Relaxed structures from a DFT study of these cases:
- a Ga dangling bond (backed by three N) near the interface of SiO2 on the polar faces of GaN
- a Ga dangling bond (backed by three N) with added O near the interface of SiO2 on the polar faces of GaN

They can include metastable forms and reference structures, such as a clean host or a free molecule. Learned potentials proposed many of the starting structures, and made any amorphous part.

A periodic cell (Ga79H5N75O74Si33, net moment 1 μB), relaxed in r2SCAN:
266
Lattice="11.4786 0 0 -0.4415 11.4701 0 0.483 -0.349 25.1699" pbc="T T T"
N 2.309 8.86 0.438
N 8.467 7.214 0.515
N 4.601 11.13 0.607
N 9.39 4.193 0.705
N 6.258 4.892 0.749
N 3.23 5.745 0.723
N 0.126 6.491 0.724
N 5.419 8.025 0.691
N 1.898 0.475 0.849
N 10.718 9.577 0.829
N 7.729 10.368 0.846
N 10.323 1.2 0.91
N 7.207 1.938 0.901
N 1.019 3.48 0.855
N 4.12 2.734 0.971
Ga 4.08 9.362 1.22
Ga 8.024 5.443 1.273
Ga 1.888 7.074 1.27
Ga 10.263 7.748 1.259
Ga 7.207 8.561 1.329
Ga 1.038 10.103 1.322
Ga 6.766 0.126 1.39
Ga 3.727 0.896 1.359
Ga 8.987 2.443 1.444
Ga 2.772 4.007 1.444
Ga 11.131 4.75 1.37
Ga 5.007 6.214 1.375
Ga 0.573 1.715 1.507
Ga 5.89 3.198 1.53
Ga 9.463 10.901 1.499
N 10.263 7.786 3.249
N 4.102 9.33 3.221
N 3.688 0.901 3.339
N 11.159 4.731 3.328
N 8.074 5.502 3.262
N 5 6.265 3.316
N 1.91 7.057 3.253
N 7.202 8.547 3.281
N 1.033 10.082 3.284
N 6.763 0.132 3.351
N 0.595 1.688 3.427
N 8.966 2.447 3.396
N 5.881 3.199 3.444
N 2.778 3.986 3.377
N 9.429 10.857 3.423
Ga 0.132 6.531 3.908
Ga 8.518 7.269 3.938
Ga 5.425 8.061 3.922
Ga 2.36 8.827 3.933
Ga 1.922 0.388 3.974
Ga 10.302 1.18 4.035
Ga 7.206 1.91 4.019
Ga 4.097 2.689 4.011
Ga 1.012 3.483 4.009
Ga 9.39 4.248 3.975
Ga 6.33 5.006 3.984
Ga 3.229 5.78 3.951
Ga 10.754 9.551 3.952
Ga 7.647 10.325 3.976
Ga 4.555 11.09 3.966
N 1.908 0.389 5.929
N 1.016 3.466 5.943
N 9.394 4.247 5.929
N 6.326 5.007 5.931
N 3.247 5.769 5.898
N 0.144 6.527 5.881
N 8.52 7.279 5.9
N 5.441 8.058 5.893
N 2.366 8.837 5.896
N 10.764 9.565 5.905
N 7.651 10.33 5.931
N 4.56 11.099 5.93
N 10.306 1.169 5.982
N 7.199 1.922 5.956
N 4.096 2.698 5.963
Ga 11.17 4.739 6.547
Ga 1.923 7.046 6.504
Ga 10.285 7.796 6.534
Ga 6.771 0.136 6.574
Ga 3.663 0.898 6.568
Ga 0.611 1.677 6.587
Ga 8.964 2.454 6.561
Ga 5.88 3.221 6.563
Ga 2.771 4.002 6.564
Ga 8.075 5.512 6.6
Ga 5.006 6.279 6.567
Ga 7.204 8.55 6.567
Ga 4.13 9.318 6.575
Ga 1.032 10.087 6.584
Ga 9.43 10.826 6.555
N 1.952 7.05 8.431
N 6.781 0.145 8.53
N 3.65 0.903 8.521
N 8.96 2.448 8.494
N 5.875 3.228 8.51
N 2.747 4.017 8.508
N 11.177 4.721 8.496
N 5.023 6.276 8.527
N 10.277 7.8 8.483
N 7.216 8.554 8.53
N 4.15 9.32 8.549
N 9.447 10.811 8.505
N 0.627 1.669 8.554
N 8.065 5.504 8.566
N 1.035 10.094 8.563
Ga 0.181 6.538 9.009
Ga 10.299 1.161 9.066
Ga 7.196 1.949 9.149
Ga 4.077 2.729 9.067
Ga 9.41 4.219 9.149
Ga 2.36 8.797 9.142
Ga 4.561 11.14 9.132
Ga 1.011 3.452 9.199
Ga 6.292 4.986 9.24
Ga 3.249 5.786 9.167
Ga 8.532 7.285 9.199
Ga 5.482 8.029 9.206
Ga 10.762 9.541 9.202
Ga 7.68 10.337 9.16
Ga 1.919 0.395 9.266
N 10.259 1.125 10.941
N 4.038 2.752 10.95
N 0.239 6.62 10.871
N 7.181 1.96 11.098
N 9.417 4.207 11.091
N 3.307 5.846 11.085
N 2.418 8.795 11.091
N 7.708 10.345 11.109
N 4.55 11.167 11.109
N 1.068 3.753 11.218
N 8.525 7.275 11.18
N 5.515 8.065 11.227
N 10.797 9.502 11.238
N 1.955 0.359 11.321
N 6.253 4.96 11.253
Ga 4.164 9.357 11.483
Ga 11.115 4.957 11.628
Ga 6.808 0.172 11.715
Ga 8.996 2.41 11.699
Ga 5.768 3.116 11.729
Ga 10.351 7.644 11.683
Ga 9.472 10.839 11.671
Ga 3.761 1.057 11.768
Ga 8.052 5.446 11.766
Ga 1.929 7.009 11.785
Ga 2.898 4.096 11.851
Ga 7.275 8.607 11.899
Ga 1.127 9.973 11.907
Ga 0.376 1.231 11.99
Ga 4.973 6.296 11.967
O 0.585 2.977 12.444
O 10.639 6.1 13.087
O 4.915 2.005 13.198
O 10.849 0.135 13.277
H 1.717 6.908 13.29
O 8.904 1.918 13.446
O 6.18 11.261 13.444
O 8.193 5.313 13.558
O 7.433 8.932 13.695
O 1.417 9.712 13.67
O 4.838 6.415 13.791
Si 9.754 0.873 14.318
Si 9.607 5.591 14.257
Si 7.03 10.324 14.434
Si 4.942 2.406 14.795
O 6.039 3.62 14.88
O 3.16 8.072 14.929
Si 2.348 9.471 14.949
O 8.406 11.119 14.876
O 10.12 4.25 14.975
O 3.481 10.649 14.954
Si 3.932 6.662 15.107
O 3.465 2.905 15.228
O 2.811 5.465 15.229
O 9.612 6.83 15.299
O 10.579 1.662 15.46
O 5.385 1.184 15.748
O 0.962 3.504 15.708
O 6.02 10.187 15.708
Si 10.875 3.194 15.931
Si 2.481 4.019 15.881
O 7.363 5.81 16.038
Si 4.678 11.063 15.976
Si 6.767 4.284 16.172
O 1.497 9.542 16.308
O 4.757 6.735 16.542
Si 8.499 6.925 16.453
O 7.889 3.253 16.701
O 8.144 8.499 16.669
O 10.462 9.855 16.859
O 5.623 4.408 17.319
O 10.33 3.319 17.472
O 2.688 4.129 17.459
Si 0.456 9.577 17.514
Si 8.982 9.63 17.493
O 4.181 10.785 17.488
O 8.066 10.949 17.692
Si 5.258 5.901 17.865
O 9.105 6.455 17.877
Si 8.802 3.171 18.05
O 0.491 8.154 18.31
O 0.876 10.784 18.531
O 6.591 6.411 18.688
O 8.548 1.793 18.838
Si 2.739 4.844 18.89
O 4.061 5.789 18.941
Si 4.841 -0.202 19.019
Si 7.975 0.292 19.004
O 9.342 9.173 19.013
O 6.383 0.252 19.145
O 8.338 4.338 19.086
Si 8.123 5.948 19.067
O 1.441 5.777 19.151
O 3.956 1.134 19.274
Si 0.975 7.268 19.581
O 2.852 3.62 19.919
O 3.995 10.024 20.003
Si 1.164 -0.169 20.069
O 2.261 7.998 20.233
O 1.628 1.363 20.316
Si 3.1 2.075 20.287
O 8.111 11.049 20.349
Si 9.402 10.081 20.363
O 8.589 6.593 20.466
O 10.659 11.089 20.481
O 11.225 7.094 20.645
Si 2.846 9.337 20.933
O 1.636 10.404 21.049
Si 9.766 7.338 21.297
O 9.476 8.925 21.475
O 3.959 2.195 21.651
O 5.341 0.037 22.331
O 3.242 8.905 22.455
Si 4.835 1.484 22.794
O 9.666 6.743 22.827
O 5.732 8.965 23.411
O 4.926 4.467 23.513
O 11.074 4.589 23.543
O 1.118 7.655 23.519
O 6.061 2.239 23.553
O 9.787 2.229 23.622
O 8.374 4.415 23.637
O 2.336 5.05 23.564
O 1.128 1.19 23.73
O 6.982 6.565 23.657
O 7.797 -0.246 23.8
O 4.287 6.911 23.806
O 8.329 8.637 23.833
Si 2.297 8.701 23.779
Ga 5.607 10.708 23.777
O 9.921 10.653 23.824
O 3.704 1.058 23.947
Ga 0.769 5.902 23.932
Si 8.537 7.05 23.945
O 1.671 10.209 23.869
Si 9.802 3.768 24.05
Ga 6.614 4.002 23.966
Ga 10.865 0.894 24.106
Si 3.786 5.384 24.096
Si 5.745 7.564 24.09
Si 8.455 10.172 24.245
Si 2.325 0.288 24.259
H 7.665 1.557 25.044
H 1.512 3.078 25.001
H 11.145 9.346 24.982
H 4.677 2.407 25.126

A periodic cell (Ga79H5N75O74Si33, net moment 1 μB), relaxed in r2SCAN:
266
Lattice="11.4786 0 0 -0.4415 11.4701 0 0.483 -0.349 25.1699" pbc="T T T"
N 2.317 8.852 0.434
N 8.473 7.207 0.51
N 4.609 11.118 0.604
N 9.395 4.187 0.701
N 6.264 4.885 0.745
N 3.237 5.737 0.719
N 0.131 6.484 0.719
N 5.426 8.016 0.688
N 1.904 0.466 0.845
N 1.025 3.473 0.85
N 10.725 9.567 0.824
N 7.734 10.358 0.841
N 10.329 1.191 0.905
N 7.211 1.928 0.896
N 4.128 2.726 0.967
Ga 4.087 9.352 1.22
Ga 8.029 5.437 1.269
Ga 1.895 7.067 1.265
Ga 10.268 7.74 1.256
Ga 7.213 8.552 1.329
Ga 1.044 10.092 1.317
Ga 6.773 0.116 1.388
Ga 3.735 0.886 1.351
Ga 8.991 2.434 1.435
Ga 2.779 3.999 1.438
Ga 11.137 4.743 1.364
Ga 5.014 6.207 1.373
Ga 0.579 1.706 1.499
Ga 5.898 3.19 1.527
Ga 9.468 10.891 1.493
N 1.915 7.048 3.248
N 10.266 7.779 3.246
N 4.109 9.317 3.222
N 6.771 0.121 3.348
N 3.698 0.889 3.33
N 11.162 4.725 3.323
N 8.074 5.497 3.26
N 5.005 6.258 3.314
N 7.206 8.539 3.283
N 1.038 10.068 3.279
N 0.6 1.677 3.419
N 8.968 2.438 3.386
N 5.889 3.192 3.441
N 2.785 3.978 3.371
N 9.433 10.845 3.415
Ga 3.234 5.774 3.946
Ga 0.137 6.527 3.902
Ga 8.522 7.262 3.94
Ga 5.431 8.05 3.929
Ga 2.366 8.815 3.934
Ga 1.931 0.374 3.96
Ga 10.303 1.169 4.022
Ga 7.212 1.899 4.016
Ga 4.104 2.677 4
Ga 1.017 3.474 3.996
Ga 9.388 4.239 3.964
Ga 6.331 4.999 3.986
Ga 10.758 9.543 3.951
Ga 7.655 10.316 3.98
Ga 4.563 11.078 3.962
N 1.92 0.369 5.911
N 4.106 2.683 5.949
N 1.019 3.459 5.929
N 9.384 4.237 5.916
N 6.321 5.001 5.936
N 3.252 5.763 5.892
N 0.148 6.527 5.876
N 8.523 7.274 5.904
N 5.447 8.044 5.906
N 2.373 8.819 5.898
N 10.764 9.559 5.905
N 7.66 10.32 5.938
N 4.571 11.082 5.926
N 10.305 1.158 5.964
N 7.203 1.909 5.954
Ga 0.615 1.655 6.549
Ga 2.784 3.991 6.537
Ga 11.161 4.737 6.511
Ga 1.93 7.03 6.513
Ga 10.287 7.792 6.539
Ga 6.778 0.122 6.58
Ga 3.674 0.881 6.553
Ga 8.97 2.441 6.556
Ga 5.887 3.209 6.558
Ga 8.073 5.506 6.597
Ga 5 6.268 6.587
Ga 7.209 8.545 6.582
Ga 4.134 9.306 6.58
Ga 1.037 10.072 6.578
Ga 9.438 10.824 6.568
N 1.959 7.023 8.45
N 6.79 0.128 8.538
N 3.669 0.883 8.502
N 0.641 1.647 8.495
N 8.966 2.435 8.488
N 5.883 3.215 8.506
N 2.765 3.999 8.478
N 11.15 4.726 8.453
N 10.278 7.797 8.492
N 1.041 10.072 8.55
N 9.464 10.824 8.523
N 8.053 5.504 8.562
N 5 6.262 8.563
N 7.22 8.554 8.55
N 4.152 9.306 8.555
Ga 4.089 2.702 9.041
Ga 0.175 6.524 9.002
Ga 10.33 1.178 9.086
Ga 7.204 1.934 9.146
Ga 0.997 3.451 9.067
Ga 9.391 4.211 9.135
Ga 4.57 11.123 9.142
Ga 1.93 0.378 9.236
Ga 6.288 4.973 9.246
Ga 3.232 5.746 9.208
Ga 8.532 7.279 9.209
Ga 5.483 8.021 9.222
Ga 2.361 8.781 9.15
Ga 10.769 9.541 9.216
Ga 7.706 10.34 9.192
N 4.028 2.733 10.932
N 0.231 6.554 10.868
N 10.357 1.219 10.975
N 0.86 3.53 11.024
N 7.174 1.948 11.094
N 9.362 4.206 11.073
N 2.408 8.76 11.1
N 7.782 10.377 11.14
N 4.56 11.147 11.125
N 1.961 0.359 11.247
N 3.226 5.692 11.187
N 8.523 7.269 11.191
N 5.502 8.036 11.245
N 10.811 9.488 11.245
N 6.233 4.946 11.258
Ga 4.153 9.337 11.498
Ga 2.663 3.885 11.638
Ga 11.093 4.881 11.582
Ga 6.827 0.157 11.721
Ga 8.98 2.405 11.699
Ga 5.76 3.104 11.722
Ga 10.358 7.62 11.677
Ga 9.592 10.93 11.721
Ga 3.738 1.036 11.767
Ga 8.031 5.446 11.78
Ga 1.894 6.986 11.815
Ga 0.582 1.611 11.882
Ga 7.293 8.626 11.905
Ga 1.121 10.014 11.899
Ga 4.943 6.249 11.982
O 1.792 2.73 12.941
O 10.647 6.025 13.066
O 4.904 2.056 13.193
O 10.942 0.231 13.269
H 1.665 6.92 13.319
O 6.645 -0.162 13.462
O 8.951 1.955 13.457
O 8.198 5.278 13.567
O 7.396 8.937 13.702
O 1.463 9.732 13.65
O 4.824 6.345 13.802
Si 9.82 0.888 14.303
Si 9.62 5.555 14.253
Si 7.058 10.352 14.431
Si 4.954 2.426 14.799
O 8.462 11.116 14.828
O 6.054 3.635 14.885
O 3.183 8.07 14.896
Si 2.381 9.477 14.933
O 3.525 10.642 14.947
O 10.146 4.231 14.988
Si 3.919 6.646 15.109
O 3.485 2.935 15.239
O 2.775 5.466 15.215
O 9.628 6.813 15.275
O 10.579 1.658 15.507
O 5.392 1.2 15.745
O 6.067 10.227 15.724
O 0.97 3.496 15.783
Si 2.484 4.024 15.9
Si 10.882 3.184 15.972
O 7.367 5.831 16.032
Si 4.707 11.076 15.975
Si 6.782 4.301 16.175
O 1.531 9.535 16.295
Si 8.522 6.931 16.436
O 4.735 6.723 16.547
O 7.905 3.274 16.705
O 8.185 8.509 16.65
O 10.499 9.864 16.856
O 5.646 4.421 17.33
O 10.333 3.333 17.508
O 2.742 4.159 17.467
Si 0.493 9.578 17.504
Si 9.017 9.639 17.483
O 4.196 10.793 17.482
O 8.107 10.963 17.685
Si 5.269 5.911 17.872
O 9.12 6.454 17.863
Si 8.8 3.185 18.065
O 0.518 8.156 18.302
O 0.92 10.78 18.525
O 6.605 6.441 18.677
O 8.542 1.805 18.848
Si 2.768 4.856 18.905
Si 4.86 -0.201 19.014
Si 7.996 0.294 18.998
O 4.09 5.802 18.969
O 9.364 9.173 19.004
O 6.406 0.236 19.137
O 8.33 4.355 19.096
Si 8.133 5.966 19.059
O 1.464 5.782 19.158
O 3.984 1.141 19.273
Si 0.994 7.273 19.579
O 2.872 3.625 19.925
O 4.01 10.027 19.999
Si 1.191 -0.167 20.059
O 2.276 8.004 20.236
O 1.65 1.366 20.305
Si 3.122 2.078 20.284
O 8.136 11.051 20.342
Si 9.427 10.084 20.352
O 8.602 6.614 20.455
O 10.683 11.092 20.46
O 11.24 7.098 20.64
Si 2.863 9.342 20.934
O 1.656 10.412 21.052
Si 9.782 7.346 21.291
O 9.502 8.934 21.471
O 3.973 2.193 21.654
O 5.354 0.031 22.328
O 3.257 8.909 22.457
Si 4.845 1.476 22.794
O 9.676 6.741 22.818
O 5.743 8.956 23.407
O 4.935 4.461 23.508
O 11.081 4.584 23.54
O 1.132 7.646 23.511
O 6.066 2.232 23.558
O 9.793 2.223 23.618
O 8.381 4.41 23.633
O 2.343 5.04 23.561
O 1.135 1.183 23.727
O 6.99 6.557 23.653
O 7.803 -0.253 23.797
O 4.294 6.904 23.801
O 8.337 8.63 23.825
Si 2.307 8.695 23.775
O 9.928 10.646 23.82
Ga 5.614 10.698 23.774
O 3.712 1.044 23.944
Ga 0.777 5.896 23.926
Si 8.546 7.044 23.938
O 1.671 10.199 23.867
Si 9.809 3.763 24.046
Ga 6.621 3.997 23.963
Ga 10.871 0.887 24.1
Si 3.793 5.377 24.091
Si 5.752 7.555 24.087
Si 8.461 10.164 24.239
Si 2.33 0.278 24.254
H 7.665 1.545 25.04
H 1.518 3.072 24.996
H 11.152 9.336 24.977
H 4.689 2.4 25.121

A periodic cell (Ga79H5N75O74Si33, charge +1), relaxed in r2SCAN:
266
Lattice="11.4786 0 0 -0.4415 11.4701 0 0.483 -0.349 25.1699" pbc="T T T"
N 2.319 8.863 0.424
N 8.473 7.223 0.518
N 4.614 11.135 0.589
N 9.402 4.197 0.689
N 6.271 4.898 0.733
N 3.246 5.748 0.706
N 0.136 6.493 0.71
N 5.43 8.035 0.677
N 1.907 0.473 0.84
N 1.034 3.481 0.84
N 10.728 9.579 0.816
N 7.74 10.378 0.836
N 10.338 1.203 0.897
N 7.221 1.942 0.885
N 4.137 2.739 0.959
Ga 1.901 7.076 1.249
Ga 10.274 7.752 1.247
Ga 4.091 9.37 1.202
Ga 3.739 0.899 1.337
Ga 8.037 5.446 1.26
Ga 7.216 8.573 1.323
Ga 1.048 10.102 1.31
Ga 6.776 0.134 1.379
Ga 9.001 2.446 1.426
Ga 2.787 4.011 1.424
Ga 11.144 4.75 1.351
Ga 5.023 6.221 1.357
Ga 0.585 1.717 1.494
Ga 5.908 3.203 1.514
Ga 9.476 10.906 1.486
N 8.094 5.508 3.247
N 1.928 7.062 3.233
N 10.279 7.793 3.237
N 4.12 9.337 3.206
N 6.782 0.14 3.343
N 3.707 0.903 3.322
N 11.176 4.735 3.311
N 5.023 6.272 3.302
N 7.222 8.555 3.273
N 1.049 10.084 3.273
N 0.612 1.689 3.417
N 8.983 2.451 3.38
N 5.905 3.204 3.428
N 2.797 3.991 3.36
N 9.448 10.862 3.411
Ga 3.249 5.788 3.923
Ga 0.149 6.537 3.883
Ga 8.536 7.273 3.926
Ga 5.444 8.071 3.901
Ga 2.38 8.831 3.91
Ga 10.77 9.556 3.938
Ga 1.943 0.389 3.955
Ga 10.315 1.185 4.019
Ga 7.228 1.917 4.01
Ga 4.121 2.692 3.979
Ga 1.03 3.486 3.984
Ga 9.405 4.251 3.954
Ga 6.355 5.009 3.966
Ga 7.667 10.333 3.962
Ga 4.575 11.095 3.951
N 1.938 0.387 5.918
N 4.129 2.702 5.931
N 1.036 3.467 5.922
N 9.412 4.249 5.907
N 6.362 5.007 5.917
N 3.276 5.781 5.873
N 0.164 6.536 5.857
N 8.542 7.282 5.894
N 5.468 8.075 5.875
N 2.391 8.839 5.878
N 10.784 9.573 5.897
N 7.678 10.338 5.92
N 4.586 11.102 5.925
N 10.319 1.175 5.971
N 7.226 1.931 5.955
Ga 3.696 0.912 6.538
Ga 0.627 1.671 6.547
Ga 5.902 3.227 6.549
Ga 2.804 4.003 6.503
Ga 11.183 4.748 6.505
Ga 5.048 6.29 6.519
Ga 1.942 7.05 6.472
Ga 10.307 7.802 6.519
Ga 9.452 10.834 6.547
Ga 6.802 0.141 6.559
Ga 8.99 2.469 6.562
Ga 8.111 5.512 6.597
Ga 7.232 8.562 6.551
Ga 4.149 9.321 6.558
Ga 1.057 10.081 6.559
N 2.788 4.024 8.441
N 11.188 4.733 8.445
N 1.97 7.047 8.408
N 6.816 0.152 8.52
N 3.695 0.929 8.505
N 0.648 1.651 8.518
N 8.99 2.471 8.509
N 5.89 3.237 8.511
N 5.089 6.292 8.475
N 10.305 7.808 8.47
N 7.248 8.574 8.518
N 9.475 10.823 8.507
N 8.117 5.501 8.575
N 4.162 9.32 8.553
N 1.069 10.074 8.554
Ga 3.313 5.795 9.043
Ga 0.19 6.529 8.985
Ga 10.308 1.166 9.057
Ga 7.221 1.96 9.132
Ga 4.093 2.758 9.066
Ga 1.032 3.482 9.073
Ga 2.378 8.774 9.145
Ga 4.597 11.147 9.098
Ga 1.971 0.374 9.169
Ga 9.472 4.234 9.213
Ga 6.341 4.997 9.214
Ga 8.557 7.298 9.185
Ga 5.52 8.04 9.175
Ga 10.781 9.545 9.201
Ga 7.714 10.349 9.174
N 0.241 6.568 10.85
N 3.415 5.819 10.948
N 10.316 1.163 10.979
N 3.997 2.828 10.991
N 0.994 3.415 11.037
N 7.182 1.976 11.08
N 7.76 10.383 11.125
N 4.564 11.175 11.069
N 9.52 4.224 11.181
N 6.314 4.969 11.239
N 8.535 7.301 11.156
N 5.541 8.077 11.21
N 2.419 8.727 11.155
N 10.818 9.492 11.216
N 1.998 0.359 11.305
Ga 0.586 1.635 11.432
Ga 4.178 9.359 11.441
Ga 2.683 4.156 11.625
Ga 1.956 6.839 11.65
Ga 6.835 0.184 11.702
Ga 3.797 1.069 11.716
Ga 8.997 2.433 11.722
Ga 5.784 3.15 11.697
Ga 10.364 7.623 11.67
Ga 11.366 4.907 11.815
Ga 8.124 5.467 11.764
Ga 9.548 10.873 11.75
Ga 5.031 6.296 11.88
Ga 7.308 8.639 11.89
Ga 1.101 9.978 11.888
O 1.635 5.266 12.796
O 10.585 6.256 13.093
O 4.911 2.063 13.18
O 10.62 -0.097 13.413
O 8.794 1.849 13.427
O 6.022 11.248 13.405
O 8.143 5.47 13.573
O 1.427 9.45 13.637
O 4.691 6.362 13.733
O 7.3 8.947 13.711
Si 9.583 5.678 14.246
Si 9.614 0.794 14.335
Si 6.862 10.337 14.426
Si 4.901 2.505 14.751
O 10.088 4.256 14.838
O 6.038 3.668 14.871
Si 2.234 9.548 14.983
O 3.233 10.813 15.03
O 8.125 11.194 15.012
O 3.43 3.116 15.077
Si 3.992 6.571 15.149
O 3.5 8.283 15.054
H 4.351 8.767 15.234
O 10.487 1.663 15.41
O 2.699 5.642 15.393
O 9.639 6.816 15.393
O 0.901 3.524 15.613
O 5.703 10.119 15.605
O 5.259 1.276 15.745
Si 10.802 3.198 15.84
Si 2.385 4.092 15.858
Si 4.515 11.18 15.998
O 7.392 5.758 16.099
Si 6.78 4.244 16.196
O 1.409 9.355 16.315
O 4.857 6.689 16.527
Si 8.5 6.898 16.515
O 7.864 3.171 16.697
O 8.067 8.458 16.69
O 10.387 9.828 16.861
O 5.619 4.35 17.333
O 10.303 3.353 17.396
O 2.613 4.06 17.437
Si 0.362 9.527 17.541
Si 8.902 9.602 17.503
O 4.107 10.852 17.511
O 7.962 10.898 17.706
Si 5.277 5.835 17.898
O 9.098 6.462 17.948
Si 8.807 3.131 18.032
O 0.401 8.13 18.355
O 0.841 10.764 18.488
O 6.579 6.345 18.746
O 8.591 1.748 18.824
Si 2.684 4.808 18.862
O 4.01 5.756 18.88
Si 7.946 0.278 19.023
O 9.28 9.146 19.015
Si 4.812 -0.176 19.058
O 8.336 4.293 19.071
O 1.402 5.76 19.109
Si 8.125 5.902 19.118
O 6.351 0.288 19.156
O 3.924 1.15 19.305
Si 0.947 7.236 19.597
O 2.797 3.612 19.914
Si 1.13 -0.192 20.041
O 3.976 10.016 19.991
O 2.255 7.97 20.199
O 1.585 1.34 20.305
Si 3.049 2.074 20.314
Si 9.366 10.052 20.365
O 8.074 11.022 20.363
O 10.624 11.06 20.438
O 8.588 6.528 20.521
O 11.225 7.046 20.683
Si 2.825 9.313 20.914
O 1.602 10.367 21.004
Si 9.767 7.305 21.329
O 9.471 8.894 21.469
O 3.905 2.204 21.675
O 5.342 0.054 22.305
O 3.232 8.893 22.428
Si 4.826 1.492 22.789
O 9.685 6.742 22.863
O 5.729 8.974 23.388
O 6.053 2.25 23.537
O 4.944 4.488 23.484
O 11.09 4.579 23.523
O 2.348 5.054 23.547
O 1.123 7.654 23.508
O 9.795 2.226 23.608
O 8.383 4.412 23.618
O 1.142 1.187 23.713
O 6.989 6.572 23.651
O 7.803 -0.239 23.782
O 4.292 6.924 23.794
O 8.327 8.645 23.827
Si 2.303 8.696 23.768
O 1.684 10.208 23.849
Ga 5.614 10.719 23.753
O 9.928 10.656 23.805
Ga 0.776 5.898 23.918
O 3.719 1.046 23.953
Si 9.812 3.767 24.032
Ga 6.623 4.011 23.951
Si 8.539 7.061 23.958
Ga 10.878 0.896 24.092
Si 3.798 5.392 24.077
Si 5.751 7.575 24.076
Si 8.461 10.181 24.234
Si 2.333 0.283 24.252
H 7.68 1.558 25.028
H 1.525 3.077 24.986
H 11.155 9.348 24.969
H 4.7 2.411 25.114
